Relaxed structures from a DFT study of these cases:
- solid In(CH2tBu)2(acac) (CH2tBu has SMILES CC(C)(C)[CH2-]); molecular crystal, 2 formula units per primitive cell
- gaseous In(CH2tBu)2(acac) (CH2tBu has SMILES CC(C)(C)[CH2-]); 2 formula units per primitive cell

They can include metastable forms, forms that only their symmetry keeps from distorting, and reference structures, such as a clean host or a free molecule. Many lattices were held, and may come from another functional.

The crystal (InC15H29O2), relaxed in rev-vdW-DF2 with the lattice free:
{"group": "P-1", "cell": {"a": 9.469, "b": 9.522, "c": 9.734, "alpha": 101.59, "beta": 93.69, "gamma": 104.24}, "sites": [["C", "2i", 0.0208, 0.8548, 0.7224], ["C", "2i", 0.122, 0.3123, 0.8316], ["C", "2i", 0.1446, 0.1599, 0.2746], ["C", "2i", 0.1462, 0.5084, 0.6926], ["C", "2i", 0.1667, 0.0579, 0.1386], ["C", "2i", 0.2012, 0.1105, 0.4034], ["C", "2i", 0.2224, 0.3236, 0.2798], ["C", "2i", 0.2231, 0.4581, 0.8103], ["C", "2i", 0.2483, 0.5757, 0.9491], ["C", "2i", 0.3207, 0.7237, 0.3338], ["C", "2i", 0.3697, 0.4284, 0.7707], ["C", "2i", 0.3799, 0.8617, 0.5855], ["C", "2i", 0.3855, 0.7372, 0.4829], ["C", "2i", 0.405, 0.0331, 0.824], ["C", "2i", 0.4226, 0.8924, 0.7324], ["H", "2i", 0.0166, 0.3289, 0.8642], ["H", "2i", 0.0385, 0.5231, 0.7197], ["H", "2i", 0.0417, 0.7846, 0.6252], ["H", "2i", 0.067, 0.8204, 0.8132], ["H", "2i", 0.081, 0.9709, 0.7265], ["H", "2i", 0.0975, 0.2255, 0.7328], ["H", "2i", 0.1074, 0.9412, 0.133], ["H", "2i", 0.1242, 0.0901, 0.0448], ["H", "2i", 0.1274, 0.4251, 0.5918], ["H", "2i", 0.1392, 0.9958, 0.4033], ["H", "2i", 0.1432, 0.5944, 0.9805], ["H", "2i", 0.1739, 0.27, 0.9136], ["H", "2i", 0.1779, 0.3567, 0.187], ["H", "2i", 0.1876, 0.1832, 0.5025], ["H", "2i", 0.1978, 0.3956, 0.374], ["H", "2i", 0.211, 0.6151, 0.6756], ["H", "2i", 0.22, 0.6309, 0.3074], ["H", "2i", 0.2838, 0.0643, 0.1331], ["H", "2i", 0.2925, 0.8255, 0.3195], ["H", "2i", 0.3004, 0.5383, 0.0348], ["H", "2i", 0.3186, 0.1139, 0.4046], ["H", "2i", 0.3199, 0.6828, 0.9394], ["H", "2i", 0.3271, 0.0042, 0.8997], ["H", "2i", 0.334, 0.9431, 0.5474], ["H", "2i", 0.3494, 0.3339, 0.6786], ["H", "2i", 0.3654, 0.104, 0.7629], ["H", "2i", 0.3978, 0.6974, 0.259], ["H", "2i", 0.4228, 0.3953, 0.8592], ["H", "2i", 0.4896, 0.9042, 0.1123], ["In", "2i", 0.4619, 0.4004, 0.2916], ["O", "2i", 0.4399, 0.6297, 0.5034], ["O", "2i", 0.475, 0.8086, 0.7975]]}

A free molecule (15 C, 29 H, 1 In and 2 O atoms), relaxed in rev-vdW-DF2:
47
pbc="F F F"
H -1.196 -3.454 0.16
H -3.465 -1.977 -1.92
H -2.636 -3.538 -1.609
H -2.14 -2.485 -2.975
H 0.32 -2.324 3.005
H 1.646 -2.832 1.95
H 0.131 -3.794 1.992
H -0.333 2.671 3.068
H -0.221 0.93 2.684
H -1.365 1.5 3.927
H -3.566 0.708 0.941
H -3.308 0.353 2.67
H -2.144 -0.232 1.457
H -3.77 3.181 1.586
H -2.435 3.988 2.449
H -3.44 2.78 3.293
H 4.325 -0.68 -0.601
H 2.828 -0.238 0.259
H 3.934 1.035 -0.327
H 4.566 -0.288 -3.078
H 4.208 1.442 -2.836
H 3.254 0.49 -4.002
H 2.948 -2.044 -2.308
H 1.587 -1.267 -3.159
H 1.468 -1.617 -1.417
H -0.84 3.288 0.649
H -2.165 2.496 -0.217
H 1.148 1.226 -2.853
H 2.1 2.161 -1.69
O -1.322 -0.523 -1.41
O 0.486 -0.69 0.943
C -0.911 -2.412 0.016
C -1.518 -1.743 -1.068
C 0.018 -1.89 0.933
C -2.496 -2.499 -1.933
C 0.549 -2.78 2.028
C -0.916 1.742 2.949
C -2.798 0.611 1.726
C -2.968 3.031 2.328
C 3.5 0.05 -0.565
C 3.753 0.455 -3.02
C 2.152 -1.286 -2.213
C -2.004 1.917 1.878
C 2.752 0.094 -1.906
C -1.373 2.328 0.535
C 1.651 1.169 -1.871
In 0.008 0.949 -0.447

A free molecule (15 C, 29 H, 1 In and 2 O atoms), relaxed in rev-vdW-DF2:
47
pbc="F F F"
H 1.371 2.781 -1.91
H -0.719 0.967 -3.926
H -0.136 2.637 -3.622
H -1.761 2.113 -3.071
H 3.69 1.799 0.384
H 2.622 2.893 1.275
H 3.044 3.262 -0.429
H 2.587 -3.161 1.293
H 2.657 -1.443 0.808
H 3.819 -2.611 0.13
H 1.374 -1.976 -2.702
H 3.1 -1.927 -2.256
H 1.965 -0.752 -1.551
H 1.383 -4.458 -2.047
H 1.875 -4.941 -0.403
H 3.094 -4.336 -1.556
H -2.439 3.269 1.334
H -1.228 2.247 0.524
H -1.054 2.626 2.256
H -4.095 2.304 2.952
H -2.746 1.693 3.946
H -4.025 0.579 3.399
H -3.052 0.64 -0.257
H -4.289 1.657 0.525
H -4.181 -0.074 0.929
H 0.154 -3.404 0.558
H -0.34 -2.904 -1.068
H -2.288 -0.924 2.415
H -1.004 0.177 2.941
O -0.815 0.329 -1.371
O 1.315 0.685 0.675
C 0.96 1.948 -1.338
C -0.169 1.311 -1.889
C 1.621 1.634 -0.134
C -0.714 1.802 -3.208
C 2.814 2.459 0.281
C 2.771 -2.477 0.447
C 2.075 -1.8 -1.869
C 2.054 -4.211 -1.209
C -1.784 2.391 1.463
C -3.416 1.449 3.106
C -3.586 0.823 0.689
C 1.807 -2.773 -0.712
C -2.608 1.148 1.828
C 0.347 -2.663 -0.237
C -1.686 -0.053 2.103
In -0.363 -0.736 0.505
